Relaxed structures from a DFT study of acetic acid adsorbed on Si0.5Ge0.5(100), with OH on each dimer's Si and H on its Ge, on alternate sides of the row

They can include metastable forms and reference structures, such as a clean host or a free molecule. Learned potentials proposed many of the starting structures, and made any amorphous part.

A slab (Ge28H24O4Si28), relaxed in r2SCAN+rVV10 with the first 32 atoms held:
84
Lattice="11.0667 0 0 0 11.0667 0 0 0 28" pbc="T T F"
H 3.598 0.842 5.015
H 9.121 0.841 5.006
H 4.704 1.916 5.021
H 10.257 1.954 5.036
H 0.807 3.582 5.037
H 6.372 3.599 5.017
H 1.93 4.685 5.029
H 7.483 4.721 5.046
H 9.133 6.326 5.044
H 3.584 6.371 5
H 4.724 7.489 5.036
H 10.237 7.505 5.044
H 0.831 9.102 5.049
H 6.342 9.119 5.042
H 1.928 10.234 5.017
H 7.467 10.225 5.018
Ge 2.767 0 5.959
Ge 8.3 0 5.959
Si 0 2.767 5.959
Ge 5.533 2.767 5.959
Ge 2.767 5.533 5.959
Si 8.3 5.533 5.959
Si 0 8.3 5.959
Si 5.533 8.3 5.959
Si 1.383 1.383 7.343
Ge 6.917 1.383 7.343
Si 4.15 4.15 7.343
Ge 9.683 4.15 7.343
Si 1.383 6.917 7.343
Si 6.917 6.917 7.343
Ge 4.15 9.683 7.343
Ge 9.683 9.683 7.343
Si 2.722 2.808 8.675
Si 0.047 5.517 8.703
Ge 5.538 5.529 8.721
Ge 2.755 8.275 8.742
Si 8.256 8.305 8.689
Si 5.546 11.051 8.714
Ge 0.001 0.041 8.761
Ge 8.334 2.737 8.787
Ge 4.115 1.388 9.989
Ge 9.662 6.904 9.99
Si 1.365 4.132 10.13
Si 6.936 4.158 10.064
Si 1.398 9.696 10.06
Si 9.718 1.395 10.225
Ge 4.166 6.915 10.216
Ge 6.904 9.671 10.165
Ge 5.531 2.779 11.377
Si 8.284 5.537 11.362
Ge 11.049 8.327 11.374
Si 2.772 11.052 11.361
Si 0.037 2.765 11.571
Ge 2.728 5.493 11.609
Si 5.539 8.305 11.631
Ge 8.338 11.062 11.631
Si 1.451 1.289 12.812
Si 6.985 6.841 12.834
Si 4.083 9.758 12.838
Ge 6.83 1.432 12.935
Ge 9.636 4.224 12.856
Ge 1.292 6.981 12.927
Si 9.764 9.612 12.919
Ge 4.211 4.082 12.958
Si 5.004 0.43 14.115
Ge 3.261 2.164 14.137
Si 6.043 5.093 14.121
Si 10.536 6.026 14.137
Ge 8.801 7.769 14.115
Ge 2.253 8.885 14.12
Si 0.486 10.607 14.078
Ge 7.764 3.331 14.157
H 2.825 2.493 15.579
H 8.168 2.984 15.602
O 5.571 5.542 15.646
H 8.37 8.127 15.551
H 2.649 8.538 15.567
O 5.374 10.939 15.634
O 0.009 11.052 15.605
O 10.886 5.487 15.665
H 0.583 0.601 16.068
H 6.123 6.192 16.091
H 5.915 0.447 16.182
H 0.353 6.068 16.215

A slab (C2Ge28H28O6Si28), relaxed in r2SCAN+rVV10 with the first 32 atoms held:
92
Lattice="11.0667 0 0 0 11.0667 0 0 0 32" pbc="T T F"
H 3.598 0.842 5.015
H 9.121 0.841 5.006
H 4.704 1.916 5.021
H 10.257 1.954 5.036
H 0.807 3.582 5.037
H 6.372 3.599 5.017
H 1.93 4.685 5.029
H 7.483 4.721 5.046
H 9.133 6.326 5.044
H 3.584 6.371 5
H 4.724 7.489 5.036
H 10.237 7.505 5.044
H 0.831 9.102 5.049
H 6.342 9.119 5.042
H 1.928 10.234 5.017
H 7.467 10.225 5.018
Ge 2.767 0 5.959
Ge 8.3 0 5.959
Si 0 2.767 5.959
Ge 5.533 2.767 5.959
Ge 2.767 5.533 5.959
Si 8.3 5.533 5.959
Si 0 8.3 5.959
Si 5.533 8.3 5.959
Si 1.383 1.383 7.343
Ge 6.917 1.383 7.343
Si 4.15 4.15 7.343
Ge 9.683 4.15 7.343
Si 1.383 6.917 7.343
Si 6.917 6.917 7.343
Ge 4.15 9.683 7.343
Ge 9.683 9.683 7.343
Si 2.723 2.809 8.675
Si 0.05 5.514 8.702
Ge 5.538 5.527 8.721
Ge 2.756 8.273 8.743
Si 8.255 8.306 8.686
Si 5.544 11.054 8.715
Ge -0.001 0.042 8.759
Ge 8.334 2.739 8.789
Ge 4.119 1.396 9.995
Ge 9.661 6.902 9.982
Si 1.367 4.129 10.133
Si 6.935 4.157 10.068
Si 1.397 9.698 10.055
Si 9.72 1.396 10.227
Ge 4.163 6.906 10.219
Ge 6.902 9.674 10.161
Ge 5.534 2.782 11.393
Si 8.283 5.544 11.358
Ge 11.052 8.321 11.362
Si 2.763 11.061 11.355
Si 0.039 2.766 11.577
Ge 2.738 5.475 11.621
Si 5.538 8.303 11.621
Ge 8.336 11.064 11.628
Si 1.464 1.3 12.828
Si 6.987 6.849 12.831
Si 4.081 9.763 12.815
Ge 9.637 4.235 12.85
Ge 1.294 6.976 12.917
Si 9.771 9.614 12.901
Ge 6.838 1.432 12.951
Ge 4.233 4.088 12.994
Si 4.999 0.428 14.112
Si 10.544 6.043 14.134
Ge 8.803 7.779 14.106
Ge 2.246 8.887 14.09
Si 0.492 10.616 14.066
Ge 3.269 2.167 14.173
Ge 7.771 3.337 14.165
Si 6.074 5.118 14.16
H 8.382 8.152 15.54
H 2.607 8.544 15.544
O 0.136 0.098 15.593
H 2.84 2.484 15.614
H 8.203 3.001 15.607
H 5.727 10.024 15.643
O 5.388 10.942 15.648
O 5.766 5.597 15.704
O 11.012 5.633 15.672
H 5.706 6.561 15.864
H 10.453 5.003 16.136
H 10.723 10.56 16.166
O 5.429 8.278 16.323
H 4.49 10.274 17.009
C 4.628 8.404 17.248
H 3.163 6.926 17.507
O 4.158 9.578 17.63
H 4.771 6.425 18.024
C 4.071 7.256 18.02
H 3.8 7.559 19.028

A slab (C2Ge28H28O6Si28), relaxed in r2SCAN+rVV10 with the first 32 atoms held:
92
Lattice="11.0667 0 0 0 11.0667 0 0 0 32" pbc="T T F"
H 3.598 0.842 5.015
H 9.121 0.841 5.006
H 4.704 1.916 5.021
H 10.257 1.954 5.036
H 0.807 3.582 5.037
H 6.372 3.599 5.017
H 1.93 4.685 5.029
H 7.483 4.721 5.046
H 9.133 6.326 5.044
H 3.584 6.371 5
H 4.724 7.489 5.036
H 10.237 7.505 5.044
H 0.831 9.102 5.049
H 6.342 9.119 5.042
H 1.928 10.234 5.017
H 7.467 10.225 5.018
Ge 2.767 0 5.959
Ge 8.3 0 5.959
Si 0 2.767 5.959
Ge 5.533 2.767 5.959
Ge 2.767 5.533 5.959
Si 8.3 5.533 5.959
Si 0 8.3 5.959
Si 5.533 8.3 5.959
Si 1.383 1.383 7.343
Ge 6.917 1.383 7.343
Si 4.15 4.15 7.343
Ge 9.683 4.15 7.343
Si 1.383 6.917 7.343
Si 6.917 6.917 7.343
Ge 4.15 9.683 7.343
Ge 9.683 9.683 7.343
Si 2.723 2.809 8.675
Si 0.049 5.516 8.702
Ge 5.538 5.527 8.721
Ge 2.756 8.273 8.743
Si 8.256 8.306 8.687
Si 5.545 11.054 8.715
Ge -0.001 0.042 8.759
Ge 8.333 2.738 8.789
Ge 4.12 1.396 9.992
Ge 9.661 6.903 9.984
Si 1.366 4.131 10.132
Si 6.934 4.157 10.068
Si 1.395 9.696 10.055
Si 9.72 1.396 10.227
Ge 4.163 6.906 10.218
Ge 6.904 9.673 10.162
Si 2.767 11.057 11.35
Ge 5.532 2.783 11.393
Si 8.283 5.542 11.358
Ge 11.048 8.324 11.367
Si 0.039 2.768 11.575
Ge 2.734 5.477 11.621
Si 5.54 8.3 11.62
Ge 8.338 11.064 11.63
Si 1.459 1.291 12.815
Si 6.988 6.847 12.831
Si 4.083 9.759 12.812
Ge 6.84 1.434 12.948
Ge 9.638 4.237 12.853
Ge 1.292 6.978 12.921
Si 9.764 9.611 12.911
Ge 4.232 4.092 12.994
Si 5.004 0.425 14.105
Si 10.54 6.05 14.139
Ge 8.794 7.78 14.115
Ge 2.247 8.89 14.09
Si 0.483 10.607 14.067
Ge 3.268 2.159 14.157
Ge 7.773 3.337 14.166
Si 6.075 5.118 14.163
H 8.368 8.146 15.546
H 2.605 8.549 15.544
H 2.832 2.459 15.606
H 8.201 2.997 15.607
H 5.749 10.039 15.643
O 5.389 10.948 15.646
O 0.014 11.038 15.6
O 5.77 5.596 15.707
O 11.015 5.638 15.675
H 5.7 6.559 15.869
H 0.643 0.488 16.11
H 10.359 5.19 16.217
O 5.417 8.271 16.323
H 4.5 10.276 16.998
C 4.607 8.405 17.239
H 3.124 6.941 17.474
O 4.147 9.586 17.616
H 4.719 6.426 18.02
C 4.027 7.264 18.002
H 3.741 7.57 19.005

A slab (C2Ge28H28O6Si28), relaxed in r2SCAN+rVV10 with the first 32 atoms held:
92
Lattice="11.0667 0 0 0 11.0667 0 0 0 32" pbc="T T F"
H 3.598 0.842 5.015
H 9.121 0.841 5.006
H 4.704 1.916 5.021
H 10.257 1.954 5.036
H 0.807 3.582 5.037
H 6.372 3.599 5.017
H 1.93 4.685 5.029
H 7.483 4.721 5.046
H 9.133 6.326 5.044
H 3.584 6.371 5
H 4.724 7.489 5.036
H 10.237 7.505 5.044
H 0.831 9.102 5.049
H 6.342 9.119 5.042
H 1.928 10.234 5.017
H 7.467 10.225 5.018
Ge 2.767 0 5.959
Ge 8.3 0 5.959
Si 0 2.767 5.959
Ge 5.533 2.767 5.959
Ge 2.767 5.533 5.959
Si 8.3 5.533 5.959
Si 0 8.3 5.959
Si 5.533 8.3 5.959
Si 1.383 1.383 7.343
Ge 6.917 1.383 7.343
Si 4.15 4.15 7.343
Ge 9.683 4.15 7.343
Si 1.383 6.917 7.343
Si 6.917 6.917 7.343
Ge 4.15 9.683 7.343
Ge 9.683 9.683 7.343
Si 2.723 2.808 8.677
Si 0.049 5.515 8.701
Ge 5.54 5.525 8.721
Ge 2.757 8.274 8.74
Si 8.256 8.307 8.69
Si 5.545 11.053 8.715
Ge 11.065 0.043 8.76
Ge 8.333 2.738 8.787
Ge 4.118 1.391 9.993
Ge 9.664 6.903 9.986
Si 1.362 4.13 10.133
Si 6.934 4.152 10.069
Si 1.4 9.699 10.052
Si 9.714 1.397 10.228
Ge 4.167 6.911 10.213
Ge 6.906 9.679 10.167
Ge 5.538 2.768 11.393
Si 8.285 5.538 11.357
Ge 11.057 8.326 11.363
Si 2.767 11.055 11.355
Ge 8.332 0.008 11.643
Si 0.032 2.765 11.576
Ge 2.732 5.487 11.607
Si 5.537 8.307 11.621
Si 1.455 1.292 12.817
Si 6.989 6.849 12.823
Si 4.084 9.764 12.823
Ge 9.626 4.225 12.86
Ge 1.295 6.977 12.921
Si 9.773 9.617 12.901
Ge 6.819 1.426 12.98
Ge 4.214 4.082 12.963
Ge 3.262 2.163 14.15
Si 6.058 5.103 14.116
Si 10.536 6.029 14.128
Ge 8.814 7.777 14.089
Ge 2.259 8.883 14.106
Si 0.49 10.603 14.073
Si 4.985 0.413 14.156
Ge 7.764 3.334 14.188
H 8.432 8.15 15.53
H 2.811 2.501 15.584
H 8.176 3.019 15.635
H 2.658 8.54 15.555
O 0.012 11.034 15.605
O 10.871 5.496 15.662
O 5.679 5.652 15.656
H 5.33 6.567 15.653
O 5.308 11 15.697
H 5.35 10.036 15.862
H 0.573 0.601 16.061
H 0.214 6.127 16.261
O 5.621 8.316 16.332
H 6.591 6.329 17.002
C 6.43 8.197 17.251
H 7.901 9.666 17.538
O 6.921 7.027 17.622
C 6.976 9.346 18.027
H 6.282 10.182 18.009
H 7.219 9.046 19.044

A slab (C2Ge28H28O6Si28), relaxed in r2SCAN+rVV10 with the first 32 atoms held:
92
Lattice="11.0667 0 0 0 11.0667 0 0 0 32" pbc="T T F"
H 3.598 0.842 5.015
H 9.121 0.841 5.006
H 4.704 1.916 5.021
H 10.257 1.954 5.036
H 0.807 3.582 5.037
H 6.372 3.599 5.017
H 1.93 4.685 5.029
H 7.483 4.721 5.046
H 9.133 6.326 5.044
H 3.584 6.371 5
H 4.724 7.489 5.036
H 10.237 7.505 5.044
H 0.831 9.102 5.049
H 6.342 9.119 5.042
H 1.928 10.234 5.017
H 7.467 10.225 5.018
Ge 2.767 0 5.959
Ge 8.3 0 5.959
Si 0 2.767 5.959
Ge 5.533 2.767 5.959
Ge 2.767 5.533 5.959
Si 8.3 5.533 5.959
Si 0 8.3 5.959
Si 5.533 8.3 5.959
Si 1.383 1.383 7.343
Ge 6.917 1.383 7.343
Si 4.15 4.15 7.343
Ge 9.683 4.15 7.343
Si 1.383 6.917 7.343
Si 6.917 6.917 7.343
Ge 4.15 9.683 7.343
Ge 9.683 9.683 7.343
Si 2.722 2.81 8.672
Si 0.045 5.52 8.703
Ge 5.536 5.53 8.719
Ge 2.756 8.275 8.744
Si 8.257 8.306 8.689
Si 5.549 11.049 8.714
Ge 0.002 0.038 8.761
Ge 8.335 2.736 8.788
Ge 4.115 1.387 9.981
Ge 9.666 6.911 9.996
Si 1.364 4.136 10.126
Si 6.934 4.159 10.059
Si 1.397 9.694 10.064
Si 9.716 1.385 10.227
Ge 4.169 6.916 10.22
Ge 6.906 9.669 10.168
Ge 5.533 2.772 11.367
Si 8.276 5.546 11.355
Ge 11.054 8.329 11.392
Si 2.77 11.058 11.355
Si 0.037 2.763 11.558
Ge 2.727 5.495 11.609
Si 5.542 8.306 11.638
Ge 8.347 11.045 11.643
Si 1.455 1.3 12.805
Ge 9.636 4.228 12.827
Si 4.082 9.769 12.832
Ge 6.832 1.425 12.926
Ge 4.22 4.085 12.943
Si 7 6.852 12.85
Ge 1.301 6.982 12.947
Si 9.785 9.615 12.954
Si 5.01 0.444 14.111
Ge 3.263 2.173 14.128
Ge 7.761 3.33 14.124
Si 6.056 5.099 14.109
Si 10.535 6.019 14.135
Ge 2.255 8.899 14.132
Si 0.507 10.642 14.114
Ge 8.813 7.77 14.154
O 5.489 0.009 15.641
O 0.171 0.068 15.65
H 2.837 2.515 15.569
H 8.126 2.987 15.578
O 5.713 5.654 15.636
H 8.383 8.117 15.587
H 2.683 8.561 15.574
H 0.193 4.551 15.662
O 10.908 5.465 15.674
H 0.163 1.033 15.814
H 4.95 10.412 16.081
H 5.291 5.034 16.236
O 10.974 2.776 16.305
H 10.013 4.752 17.029
C 10.177 2.88 17.235
H 8.763 1.344 17.447
O 9.694 4.042 17.639
H 10.368 0.911 18.023
C 9.636 1.715 17.992
H 9.319 2.01 18.989

A slab (C2Ge28H28O6Si28), relaxed in r2SCAN+rVV10 with the first 32 atoms held:
92
Lattice="11.0667 0 0 0 11.0667 0 0 0 32" pbc="T T F"
H 3.598 0.842 5.015
H 9.121 0.841 5.006
H 4.704 1.916 5.021
H 10.257 1.954 5.036
H 0.807 3.582 5.037
H 6.372 3.599 5.017
H 1.93 4.685 5.029
H 7.483 4.721 5.046
H 9.133 6.326 5.044
H 3.584 6.371 5
H 4.724 7.489 5.036
H 10.237 7.505 5.044
H 0.831 9.102 5.049
H 6.342 9.119 5.042
H 1.928 10.234 5.017
H 7.467 10.225 5.018
Ge 2.767 0 5.959
Ge 8.3 0 5.959
Si 0 2.767 5.959
Ge 5.533 2.767 5.959
Ge 2.767 5.533 5.959
Si 8.3 5.533 5.959
Si 0 8.3 5.959
Si 5.533 8.3 5.959
Si 1.383 1.383 7.343
Ge 6.917 1.383 7.343
Si 4.15 4.15 7.343
Ge 9.683 4.15 7.343
Si 1.383 6.917 7.343
Si 6.917 6.917 7.343
Ge 4.15 9.683 7.343
Ge 9.683 9.683 7.343
Si 2.722 2.812 8.671
Si 0.046 5.52 8.704
Ge 5.537 5.528 8.722
Ge 2.757 8.271 8.742
Si 8.259 8.302 8.688
Si 5.547 11.05 8.715
Ge 0.002 0.039 8.76
Ge 8.33 2.74 8.788
Ge 4.119 1.397 9.981
Ge 9.659 6.902 9.999
Si 1.371 4.141 10.128
Si 6.934 4.162 10.07
Si 1.397 9.69 10.058
Si 9.717 1.395 10.219
Ge 4.167 6.911 10.221
Ge 6.902 9.661 10.163
Si 2.774 11.057 11.34
Ge 5.526 2.785 11.383
Si 8.272 5.545 11.377
Ge 11.054 8.321 11.383
Si 0.038 2.775 11.553
Ge 2.736 5.491 11.625
Si 5.546 8.289 11.638
Ge 8.338 11.053 11.617
Si 1.451 1.3 12.783
Ge 9.645 4.228 12.845
Si 4.092 9.768 12.811
Ge 6.837 1.423 12.918
Si 6.976 6.83 12.879
Si 9.754 9.608 12.915
Ge 4.229 4.097 12.989
Ge 1.29 6.973 12.953
Si 0.472 10.632 14.044
Si 5.013 0.425 14.1
Ge 3.264 2.148 14.113
Ge 7.802 3.294 14.145
Ge 8.797 7.778 14.134
Ge 2.24 8.93 14.073
Si 6.097 5.045 14.189
Si 10.52 6.023 14.155
H 2.66 8.713 15.54
O 0.047 0.005 15.592
H 2.812 2.41 15.566
H 8.213 2.933 15.584
H 8.386 8.152 15.567
O 5.374 10.95 15.625
O 10.857 5.459 15.675
O 5.871 5.322 15.787
H 0.574 0.707 15.983
H 6.02 0.393 16.121
H 5.191 5.945 16.113
H 0.192 6.083 16.294
H 1.932 4.416 16.656
O 3.867 6.83 16.799
H 1.882 7.875 17.035
C 2.845 6.265 17.119
H 3.627 4.297 17.215
O 1.696 6.955 17.295
C 2.677 4.806 17.353
H 2.294 4.638 18.361

A slab (C2Ge28H28O6Si28), relaxed in r2SCAN+rVV10 with the first 32 atoms held:
92
Lattice="11.0667 0 0 0 11.0667 0 0 0 32" pbc="T T F"
H 3.598 0.842 5.015
H 9.121 0.841 5.006
H 4.704 1.916 5.021
H 10.257 1.954 5.036
H 0.807 3.582 5.037
H 6.372 3.599 5.017
H 1.93 4.685 5.029
H 7.483 4.721 5.046
H 9.133 6.326 5.044
H 3.584 6.371 5
H 4.724 7.489 5.036
H 10.237 7.505 5.044
H 0.831 9.102 5.049
H 6.342 9.119 5.042
H 1.928 10.234 5.017
H 7.467 10.225 5.018
Ge 2.767 0 5.959
Ge 8.3 0 5.959
Si 0 2.767 5.959
Ge 5.533 2.767 5.959
Ge 2.767 5.533 5.959
Si 8.3 5.533 5.959
Si 0 8.3 5.959
Si 5.533 8.3 5.959
Si 1.383 1.383 7.343
Ge 6.917 1.383 7.343
Si 4.15 4.15 7.343
Ge 9.683 4.15 7.343
Si 1.383 6.917 7.343
Si 6.917 6.917 7.343
Ge 4.15 9.683 7.343
Ge 9.683 9.683 7.343
Si 5.539 -0.001 8.71
Si 2.732 2.804 8.679
Si 0.042 5.517 8.709
Ge 5.533 5.536 8.72
Ge 2.753 8.277 8.741
Si 8.264 8.283 8.687
Ge 0.003 0.043 8.76
Ge 8.335 2.738 8.786
Ge 4.132 1.405 10.023
Ge 9.649 6.878 10.026
Si 1.373 4.134 10.121
Si 6.937 4.166 10.056
Si 1.401 9.701 10.059
Ge 6.9 9.666 10.113
Si 9.72 1.398 10.222
Ge 4.158 6.915 10.219
Ge 5.564 2.815 11.409
Si 8.243 5.515 11.416
Ge 11.053 8.325 11.37
Si 2.764 11.065 11.372
Si 0.045 2.776 11.561
Ge 2.735 5.476 11.616
Si 5.532 8.342 11.591
Ge 8.336 11.021 11.575
Si 1.443 1.303 12.826
Si 6.961 6.911 12.818
Si 4.07 9.757 12.842
Ge 6.824 1.355 12.88
Ge 9.645 4.212 12.882
Ge 1.287 6.972 12.922
Si 9.77 9.621 12.904
Ge 4.223 4.083 12.989
Si 4.994 0.426 14.114
Ge 3.26 2.16 14.143
Si 10.524 6.047 14.146
Ge 8.792 7.797 14.11
Ge 2.242 8.871 14.12
Si 0.501 10.596 14.081
Si 5.65 5.564 14.223
Ge 8.268 2.729 14.254
H 9.232 1.787 15.022
O 4.576 6.465 15.095
O 6.74 4.924 15.292
H 4.902 7.265 15.52
H 8.368 8.161 15.543
H 2.852 2.489 15.591
H 2.611 8.563 15.581
O 5.418 11.003 15.638
C 7.208 3.668 15.706
O 10.899 5.549 15.688
O 0.199 10.958 15.673
H 10.612 0.583 15.82
O 6.105 2.802 15.98
H 5.82 0.66 16.136
H 0.494 6.07 16.15
H 5.581 3.219 16.681
H 8.908 4.514 16.727
C 8.044 3.887 16.948
H 8.389 2.932 17.344
H 7.435 4.392 17.706

A slab (Ge28H24O4Si28), relaxed in r2SCAN+rVV10 with the first 32 atoms held:
84
Lattice="11.0667 0 0 0 11.0667 0 0 0 28" pbc="T T F"
H 3.598 0.842 5.015
H 9.121 0.841 5.006
H 4.704 1.916 5.021
H 10.257 1.954 5.036
H 0.807 3.582 5.037
H 6.372 3.599 5.017
H 1.93 4.685 5.029
H 7.483 4.721 5.046
H 9.133 6.326 5.044
H 3.584 6.371 5
H 4.724 7.489 5.036
H 10.237 7.505 5.044
H 0.831 9.102 5.049
H 6.342 9.119 5.042
H 1.928 10.234 5.017
H 7.467 10.225 5.018
Ge 2.767 0 5.959
Ge 8.3 0 5.959
Si 0 2.767 5.959
Ge 5.533 2.767 5.959
Ge 2.767 5.533 5.959
Si 8.3 5.533 5.959
Si 0 8.3 5.959
Si 5.533 8.3 5.959
Si 1.383 1.383 7.343
Ge 6.917 1.383 7.343
Si 4.15 4.15 7.343
Ge 9.683 4.15 7.343
Si 1.383 6.917 7.343
Si 6.917 6.917 7.343
Ge 4.15 9.683 7.343
Ge 9.683 9.683 7.343
Si 2.723 2.808 8.674
Si 0.047 5.516 8.703
Ge 5.537 5.53 8.721
Ge 2.755 8.275 8.741
Si 8.257 8.305 8.688
Si 5.547 11.05 8.715
Ge 0.001 0.042 8.761
Ge 8.333 2.739 8.787
Ge 4.116 1.389 9.988
Ge 9.662 6.903 9.99
Si 1.365 4.132 10.131
Si 6.936 4.16 10.064
Si 1.4 9.697 10.059
Si 9.717 1.397 10.225
Ge 4.165 6.915 10.217
Ge 6.905 9.67 10.166
Ge 5.533 2.778 11.377
Si 8.282 5.54 11.364
Ge 11.054 8.325 11.371
Si 2.773 11.053 11.36
Si 0.036 2.767 11.571
Ge 2.73 5.49 11.611
Si 5.538 8.304 11.631
Ge 8.338 11.064 11.63
Si 1.452 1.291 12.813
Si 6.981 6.839 12.842
Si 4.093 9.77 12.838
Ge 6.832 1.433 12.941
Ge 9.636 4.228 12.856
Ge 1.29 6.979 12.931
Si 9.768 9.612 12.912
Ge 4.222 4.088 12.961
Si 4.995 0.458 14.129
Ge 3.252 2.175 14.14
Si 6.075 5.072 14.139
Si 10.526 6.033 14.142
Ge 8.795 7.78 14.112
Ge 2.26 8.888 14.11
Si 0.486 10.607 14.075
Ge 7.783 3.317 14.168
H 8.372 8.151 15.546
H 2.821 2.501 15.581
H 8.189 2.977 15.61
H 2.657 8.541 15.561
O 0.002 11.042 15.602
O 5.316 0.067 15.709
O 5.776 5.462 15.723
O 10.863 5.488 15.67
H 5.143 6.166 15.889
H 6.186 10.775 15.904
H 0.577 0.578 16.082
H 0.05 6.143 16.325
